Relaxed structures from a DFT study of interstitial Cu at the 30° Shockley partial in Si (Fd-3m)

They can include metastable forms and reference structures, such as a clean host or a free molecule. Learned potentials proposed many of the starting structures, and made any amorphous part.

The defect in the perfect supercell (CuSi576, charge -1), relaxed in r2SCAN:
577
Lattice="20.0042 -18.8602 0 20.0042 18.8602 0 0 0 15.3993" pbc="T T T"
Si 22.224 -15.717 -0.001
Si 22.224 -13.359 0
Si 17.78 -12.572 -0.001
Si 24.446 -12.574 0.001
Si 17.78 -10.215 -0.001
Si 24.438 -10.217 0.004
Si 20.002 -9.43 0
Si 26.652 -9.428 0.014
Si 13.336 -7.071 -0.001
Si 20.004 -7.073 0
Si 26.669 -7.072 0.001
Si 15.558 -6.286 -0.001
Si 22.226 -6.287 0
Si 28.889 -6.283 0.005
Si 8.89 -3.928 -0.002
Si 15.559 -3.929 -0.001
Si 22.227 -3.929 0
Si 28.893 -3.928 -0.001
Si 35.561 -3.927 -0.001
Si 11.113 -3.142 -0.001
Si 17.782 -3.144 0
Si 24.449 -3.143 0
Si 31.11 -3.129 0.009
Si 11.113 -0.784 -0.001
Si 17.783 -0.786 0
Si 24.45 -0.786 -0.001
Si 31.115 -0.776 0.002
Si 6.666 0.001 -0.001
Si 13.336 0.001 0
Si 20.005 0 0
Si 26.672 0.002 -0.001
Si 33.339 0.003 -0.001
Si 6.666 2.358 0
Si 13.337 2.359 0.001
Si 20.005 2.358 0
Si 26.672 2.359 -0.001
Si 33.339 2.36 -0.001
Si 8.889 3.144 0
Si 15.56 3.143 0.001
Si 22.227 3.144 0
Si 28.894 3.146 -0.001
Si 8.89 5.502 0.001
Si 15.562 5.499 0.001
Si 22.227 5.501 -0.001
Si 11.112 6.282 0.002
Si 17.782 6.287 0
Si 24.449 6.288 -0.001
Si 11.106 8.639 0.009
Si 17.784 8.643 0
Si 13.364 9.41 0.045
Si 20.005 9.43 0
Si 13.342 11.793 0.007
Si 20.002 11.787 -0.001
Si 15.564 12.576 0.001
Si 18.89 -15.716 1.923
Si 18.89 -13.358 1.924
Si 25.559 -13.358 1.926
Si 14.446 -12.572 1.923
Si 21.113 -12.573 1.925
Si 14.446 -10.214 1.923
Si 21.109 -10.216 1.927
Si 27.781 -10.216 1.927
Si 10.001 -9.428 1.922
Si 16.668 -9.429 1.924
Si 23.33 -9.43 1.929
Si 30.002 -9.429 1.932
Si 10.001 -7.071 1.923
Si 16.669 -7.072 1.924
Si 23.336 -7.073 1.926
Si 30.005 -7.072 1.926
Si 12.223 -6.285 1.923
Si 18.892 -6.287 1.925
Si 25.56 -6.287 1.926
Si 32.227 -6.285 1.928
Si 5.555 -3.928 1.923
Si 12.224 -3.928 1.924
Si 18.893 -3.93 1.924
Si 25.561 -3.929 1.925
Si 32.228 -3.928 1.923
Si 7.778 -3.142 1.924
Si 14.447 -3.142 1.924
Si 21.116 -3.144 1.925
Si 27.784 -3.143 1.925
Si 34.45 -3.143 1.923
Si 1.109 -0.786 1.923
Si 7.778 -0.784 1.924
Si 14.448 -0.785 1.925
Si 21.116 -0.786 1.925
Si 27.782 -0.784 1.924
Si 34.45 -0.784 1.923
Si 3.332 0.001 1.923
Si 10.001 0.002 1.925
Si 16.672 -0.001 1.925
Si 23.339 0 1.925
Si 30.003 0.006 1.927
Si 36.672 0.001 1.923
Si 3.332 2.359 1.924
Si 10.002 2.359 1.925
Si 16.672 2.356 1.926
Si 23.339 2.358 1.924
Si 30.004 2.363 1.925
Si 36.672 2.358 1.923
Si 5.554 3.145 1.925
Si 12.226 3.143 1.926
Si 18.895 3.143 1.926
Si 25.561 3.144 1.924
Si 32.227 3.146 1.924
Si 12.226 5.501 1.927
Si 18.895 5.5 1.925
Si 25.561 5.502 1.923
Si 32.227 5.503 1.923
Si 7.779 6.288 1.925
Si 14.454 6.268 1.933
Si 21.117 6.286 1.925
Si 27.783 6.289 1.923
Si 21.118 8.644 1.924
Si 27.784 8.646 1.922
Si 16.688 9.43 1.931
Si 23.339 9.431 1.923
Si 16.671 11.786 1.925
Si 23.338 11.788 1.923
Si 18.893 12.572 1.924
Si 25.559 12.575 1.923
Si 18.891 14.931 1.923
Si 21.113 15.717 1.923
Si 14.479 8.619 1.971
Si 20.002 -16.502 3.849
Si 22.225 -15.716 3.849
Si 15.556 -13.358 3.848
Si 22.226 -13.358 3.849
Si 17.779 -12.573 3.849
Si 24.448 -12.573 3.85
Si 11.112 -10.214 3.848
Si 17.778 -10.215 3.85
Si 13.334 -9.429 3.848
Si 13.335 -7.071 3.848
Si 26.672 -7.073 3.85
Si 8.89 -6.285 3.848
Si 15.557 -6.286 3.849
Si 8.89 -3.928 3.848
Si 15.559 -3.929 3.849
Si 22.227 -3.93 3.85
Si 28.895 -3.929 3.849
Si 35.561 -3.93 3.847
Si 4.444 -3.142 3.848
Si 11.113 -3.142 3.849
Si 17.782 -3.145 3.849
Si 24.449 -3.143 3.85
Si 31.117 -3.143 3.849
Si 4.444 -0.785 3.848
Si 11.113 -0.785 3.85
Si 17.783 -0.788 3.849
Si 24.449 -0.786 3.85
Si 31.117 -0.785 3.849
Si 37.784 -0.786 3.848
Si -0.002 0.001 3.848
Si 6.667 0.001 3.849
Si 20.005 -0.001 3.85
Si 26.672 0.001 3.85
Si 33.339 0.001 3.848
Si 6.667 2.359 3.85
Si 20.005 2.357 3.85
Si 26.672 2.359 3.849
Si 33.338 2.359 3.848
Si 22.228 3.143 3.85
Si 28.894 3.148 3.849
Si 35.561 3.145 3.848
Si 8.891 5.502 3.85
Si 22.228 5.501 3.849
Si 28.893 5.505 3.848
Si 11.114 6.287 3.85
Si 24.45 6.288 3.848
Si 31.116 6.289 3.848
Si 24.452 8.646 3.847
Si 26.674 9.432 3.847
Si 13.337 11.787 3.849
Si 20.005 11.788 3.849
Si 26.671 11.79 3.847
Si 15.559 12.573 3.848
Si 22.227 12.573 3.848
Si 22.225 14.931 3.848
Si 17.78 15.717 3.848
Si 24.448 -10.216 3.851
Si 19.999 -9.431 3.851
Si 26.67 -9.43 3.851
Si 20.003 -7.073 3.85
Si 22.226 -6.287 3.851
Si 28.894 -6.286 3.852
Si 13.336 0 3.85
Si 13.337 2.357 3.851
Si 8.89 3.145 3.85
Si 15.562 3.136 3.854
Si 15.564 5.492 3.857
Si 17.784 6.285 3.852
Si 11.114 8.643 3.851
Si 17.79 8.643 3.854
Si 13.334 9.43 3.862
Si 20.011 9.43 3.851
Si 18.89 -15.716 5.773
Si 18.89 -13.358 5.774
Si 25.56 -13.358 5.775
Si 14.445 -12.572 5.773
Si 21.113 -12.573 5.774
Si 14.444 -10.214 5.773
Si 21.113 -10.215 5.774
Si 27.784 -10.216 5.776
Si 10.001 -9.428 5.773
Si 16.665 -9.429 5.774
Si 23.335 -9.43 5.775
Si 10.001 -7.071 5.773
Si 16.668 -7.072 5.774
Si 23.337 -7.073 5.775
Si 30.008 -7.074 5.775
Si 12.223 -6.285 5.774
Si 18.891 -6.287 5.774
Si 25.561 -6.287 5.775
Si 32.23 -6.289 5.775
Si 5.556 -3.928 5.773
Si 12.224 -3.928 5.774
Si 18.893 -3.93 5.775
Si 25.561 -3.93 5.775
Si 32.229 -3.929 5.774
Si 7.778 -3.141 5.773
Si 14.447 -3.143 5.774
Si 21.116 -3.144 5.775
Si 27.784 -3.143 5.775
Si 34.452 -3.143 5.773
Si 1.109 -0.785 5.773
Si 7.779 -0.784 5.774
Si 14.448 -0.786 5.775
Si 21.116 -0.787 5.775
Si 27.784 -0.785 5.774
Si 34.45 -0.786 5.773
Si 3.332 0.001 5.773
Si 10.002 0.002 5.774
Si 16.673 -0.005 5.775
Si 23.339 0 5.775
Si 30.005 0.002 5.773
Si 36.672 0.001 5.773
Si 16.675 2.349 5.775
Si 3.332 2.359 5.774
Si 10.002 2.359 5.775
Si 23.339 2.357 5.774
Si 30.005 2.36 5.773
Si 36.672 2.359 5.773
Si 5.555 3.145 5.774
Si 12.226 3.144 5.776
Si 18.895 3.141 5.775
Si 25.561 3.145 5.773
Si 32.227 3.145 5.773
Si 12.226 5.5 5.776
Si 18.898 5.499 5.775
Si 25.561 5.503 5.773
Si 32.227 5.503 5.773
Si 7.779 6.287 5.775
Si 14.45 6.284 5.775
Si 21.119 6.286 5.774
Si 27.782 6.291 5.773
Si 14.452 8.641 5.774
Si 21.125 8.643 5.773
Si 27.783 8.647 5.772
Si 10.004 9.43 5.777
Si 16.674 9.429 5.775
Si 23.344 9.431 5.773
Si 16.672 11.787 5.774
Si 23.34 11.788 5.773
Si 18.893 12.573 5.773
Si 25.561 12.575 5.773
Si 18.892 14.931 5.772
Si 21.113 15.717 5.773
Si 20.002 -16.502 7.698
Si 22.225 -15.716 7.699
Si 15.557 -13.358 7.697
Si 22.225 -13.358 7.699
Si 17.779 -12.573 7.698
Si 24.448 -12.573 7.699
Si 11.111 -10.214 7.698
Si 17.778 -10.215 7.698
Si 24.448 -10.216 7.699
Si 13.334 -9.429 7.698
Si 19.999 -9.43 7.698
Si 26.67 -9.43 7.7
Si 13.335 -7.071 7.698
Si 20.003 -7.073 7.699
Si 26.673 -7.073 7.701
Si 8.89 -6.285 7.698
Si 15.557 -6.286 7.699
Si 22.225 -6.287 7.699
Si 28.895 -6.286 7.7
Si 8.89 -3.928 7.698
Si 15.559 -3.929 7.699
Si 22.227 -3.929 7.7
Si 28.895 -3.929 7.7
Si 35.562 -3.929 7.699
Si 4.444 -3.142 7.698
Si 11.113 -3.142 7.699
Si 17.782 -3.145 7.7
Si 24.45 -3.144 7.7
Si 31.116 -3.141 7.698
Si 4.444 -0.785 7.698
Si 11.114 -0.784 7.699
Si 17.782 -0.788 7.701
Si 24.45 -0.786 7.7
Si 31.116 -0.783 7.697
Si 37.784 -0.786 7.697
Si -0.002 0 7.698
Si 6.667 0.002 7.699
Si 13.337 0 7.7
Si 20.005 -0.001 7.7
Si 26.672 0.002 7.699
Si 33.339 0.002 7.698
Si 6.667 2.359 7.699
Si 13.337 2.358 7.7
Si 20.005 2.357 7.7
Si 26.672 2.36 7.698
Si 33.338 2.359 7.697
Si 8.89 3.145 7.7
Si 15.562 3.138 7.698
Si 22.228 3.144 7.7
Si 28.893 3.148 7.696
Si 35.561 3.145 7.697
Si 8.891 5.503 7.701
Si 15.564 5.494 7.695
Si 22.228 5.501 7.699
Si 28.893 5.505 7.696
Si 11.114 6.287 7.702
Si 17.785 6.286 7.698
Si 24.451 6.288 7.698
Si 31.116 6.289 7.697
Si 11.114 8.644 7.702
Si 17.792 8.643 7.694
Si 24.452 8.646 7.698
Si 13.335 9.431 7.689
Si 20.012 9.429 7.695
Si 26.674 9.432 7.698
Si 13.338 11.788 7.7
Si 20.005 11.787 7.697
Si 26.672 11.789 7.698
Si 15.559 12.573 7.7
Si 22.227 12.574 7.697
Si 22.226 14.932 7.697
Si 17.78 15.717 7.698
Si 18.89 -15.716 9.623
Si 18.891 -13.358 9.623
Si 25.559 -13.358 9.624
Si 14.446 -12.572 9.623
Si 21.113 -12.573 9.623
Si 14.446 -10.214 9.623
Si 21.109 -10.215 9.622
Si 27.782 -10.215 9.626
Si 10.001 -9.428 9.623
Si 16.668 -9.429 9.623
Si 23.331 -9.43 9.621
Si 10.001 -7.071 9.623
Si 16.669 -7.072 9.624
Si 23.336 -7.072 9.625
Si 30.006 -7.072 9.625
Si 12.223 -6.285 9.623
Si 18.892 -6.288 9.624
Si 25.56 -6.288 9.625
Si 32.228 -6.283 9.62
Si 5.555 -3.928 9.623
Si 12.224 -3.928 9.624
Si 18.893 -3.93 9.625
Si 25.561 -3.93 9.625
Si 32.228 -3.927 9.622
Si 7.778 -3.142 9.623
Si 14.447 -3.142 9.624
Si 21.116 -3.144 9.625
Si 27.784 -3.142 9.623
Si 34.45 -3.144 9.623
Si 1.11 -0.785 9.622
Si 7.779 -0.784 9.624
Si 14.448 -0.785 9.625
Si 21.116 -0.786 9.625
Si 27.783 -0.784 9.623
Si 34.45 -0.785 9.622
Si 3.332 0.001 9.623
Si 10.002 0.002 9.624
Si 16.671 -0.001 9.625
Si 23.339 0 9.624
Si 30.004 0.007 9.62
Si 36.672 0.001 9.622
Si 3.332 2.359 9.623
Si 10.002 2.359 9.625
Si 16.672 2.356 9.625
Si 23.339 2.357 9.624
Si 30.004 2.364 9.62
Si 36.672 2.358 9.622
Si 5.555 3.145 9.624
Si 12.226 3.144 9.625
Si 18.895 3.143 9.624
Si 25.561 3.145 9.623
Si 32.227 3.146 9.622
Si 12.226 5.502 9.624
Si 18.895 5.5 9.624
Si 25.561 5.502 9.623
Si 32.227 5.503 9.622
Si 7.779 6.288 9.626
Si 14.454 6.269 9.618
Si 21.117 6.286 9.623
Si 27.783 6.289 9.623
Si 14.483 8.622 9.58
Si 21.118 8.644 9.623
Si 27.784 8.646 9.623
Si 9.999 9.431 9.623
Si 16.691 9.431 9.617
Si 23.339 9.431 9.623
Si 16.672 11.787 9.622
Si 23.338 11.788 9.623
Si 18.894 12.572 9.623
Si 25.56 12.575 9.623
Si 18.892 14.931 9.623
Si 21.113 15.717 9.622
Si 20.002 -16.502 11.548
Si 22.225 -15.717 11.548
Si 15.558 -13.358 11.547
Si 22.225 -13.359 11.547
Si 17.781 -12.572 11.548
Si 24.446 -12.574 11.548
Si 11.113 -10.214 11.548
Si 17.78 -10.215 11.548
Si 24.438 -10.217 11.546
Si 13.335 -9.429 11.548
Si 20.002 -9.43 11.549
Si 26.654 -9.428 11.54
Si 13.336 -7.072 11.548
Si 20.004 -7.073 11.549
Si 8.89 -6.285 11.548
Si 15.558 -6.286 11.549
Si 28.889 -6.283 11.546
Si 8.89 -3.928 11.548
Si 15.559 -3.929 11.549
Si 22.227 -3.929 11.55
Si 28.893 -3.926 11.549
Si 35.562 -3.928 11.547
Si 4.443 -3.142 11.547
Si 11.113 -3.142 11.549
Si 17.782 -3.144 11.549
Si 24.449 -3.143 11.55
Si 31.109 -3.127 11.537
Si 4.444 -0.785 11.548
Si 11.113 -0.784 11.549
Si 17.782 -0.786 11.55
Si 24.45 -0.786 11.549
Si 31.114 -0.775 11.544
Si 37.784 -0.784 11.546
Si -0.002 0.001 11.547
Si 6.667 0.001 11.548
Si 13.336 0.002 11.549
Si 20.005 0 11.55
Si 26.672 0.002 11.549
Si 33.339 0.004 11.547
Si 6.667 2.359 11.549
Si 20.005 2.358 11.549
Si 26.672 2.359 11.548
Si 33.339 2.361 11.546
Si 15.559 3.143 11.55
Si 22.227 3.144 11.549
Si 28.894 3.146 11.547
Si 35.562 3.145 11.547
Si 22.227 5.501 11.549
Si 28.894 5.503 11.547
Si 17.782 6.287 11.549
Si 24.45 6.288 11.548
Si 31.117 6.288 11.547
Si 11.108 8.639 11.545
Si 17.785 8.643 11.549
Si 24.449 8.645 11.548
Si 13.365 9.411 11.503
Si 20.006 9.43 11.547
Si 26.672 9.431 11.547
Si 13.342 11.796 11.541
Si 20.004 11.787 11.547
Si 26.671 11.789 11.548
Si 15.565 12.577 11.547
Si 22.226 12.573 11.547
Si 22.224 14.931 11.547
Si 17.78 15.718 11.548
Si 26.67 -7.072 11.55
Si 22.226 -6.287 11.55
Si 13.337 2.359 11.55
Si 8.889 3.145 11.55
Si 8.889 5.502 11.55
Si 15.562 5.5 11.55
Si 11.113 6.283 11.55
Si 18.892 -15.714 13.473
Si 18.892 -13.357 13.473
Si 25.553 -13.364 13.475
Si 14.446 -12.572 13.473
Si 21.115 -12.572 13.473
Si 14.446 -10.214 13.473
Si 21.113 -10.214 13.474
Si 27.715 -10.237 13.477
Si 29.941 -9.452 13.476
Si 10.001 -9.429 13.472
Si 16.669 -9.429 13.473
Si 23.334 -9.43 13.475
Si 10.001 -7.071 13.473
Si 16.669 -7.072 13.474
Si 23.337 -7.072 13.475
Si 29.994 -7.066 13.475
Si 12.224 -6.285 13.473
Si 18.892 -6.287 13.474
Si 25.561 -6.287 13.475
Si 32.229 -6.229 13.473
Si 5.555 -3.928 13.472
Si 12.224 -3.928 13.473
Si 18.893 -3.93 13.474
Si 25.561 -3.93 13.475
Si 32.226 -3.866 13.471
Si 7.778 -3.142 13.473
Si 14.447 -3.142 13.474
Si 21.116 -3.144 13.475
Si 27.784 -3.143 13.474
Si 34.462 -3.13 13.473
Si 1.108 -0.786 13.473
Si 7.778 -0.784 13.473
Si 14.448 -0.785 13.474
Si 21.116 -0.786 13.474
Si 27.783 -0.784 13.473
Si 34.453 -0.778 13.473
Si 3.33 -0.001 13.473
Si 10.001 0.002 13.474
Si 16.671 0 13.475
Si 23.339 0 13.474
Si 30.005 0.004 13.473
Si 36.675 0.005 13.471
Si 3.329 2.355 13.473
Si 10.001 2.36 13.475
Si 16.672 2.357 13.475
Si 23.338 2.358 13.474
Si 30.004 2.361 13.473
Si 36.675 2.362 13.472
Si 5.552 3.14 13.474
Si 12.225 3.143 13.475
Si 18.895 3.143 13.474
Si 25.561 3.144 13.473
Si 32.228 3.145 13.472
Si 12.226 5.5 13.475
Si 18.893 5.501 13.474
Si 25.561 5.502 13.473
Si 32.228 5.503 13.472
Si 7.769 6.271 13.476
Si 14.451 6.279 13.474
Si 21.116 6.286 13.474
Si 27.782 6.289 13.473
Si 14.461 8.636 13.474
Si 21.116 8.644 13.473
Si 27.783 8.646 13.472
Si 16.679 9.429 13.474
Si 23.338 9.43 13.473
Cu 12.21 10.21 13.475
Si 16.671 11.787 13.473
Si 23.337 11.788 13.473
Si 18.893 12.573 13.473
Si 25.559 12.575 13.473
Si 18.89 14.93 13.472
Si 21.112 15.716 13.472
Si 20.002 -16.502 15.398
Si 15.558 -13.357 15.397
Si 11.113 -10.214 15.397
Si 13.335 -9.429 15.397
Si 8.89 -6.285 15.397
Si 4.443 -3.143 15.397
Si 4.443 -0.785 15.397
Si 37.784 -0.786 15.397
Si -0.002 0 15.397
Si 35.562 3.146 15.397
Si 28.894 5.503 15.397
Si 31.117 6.288 15.397
Si 24.45 8.645 15.397
Si 26.672 9.432 15.397
Si 26.671 11.789 15.397
Si 22.225 12.574 15.397
Si 22.225 14.931 15.397
Si 17.779 15.718 15.396
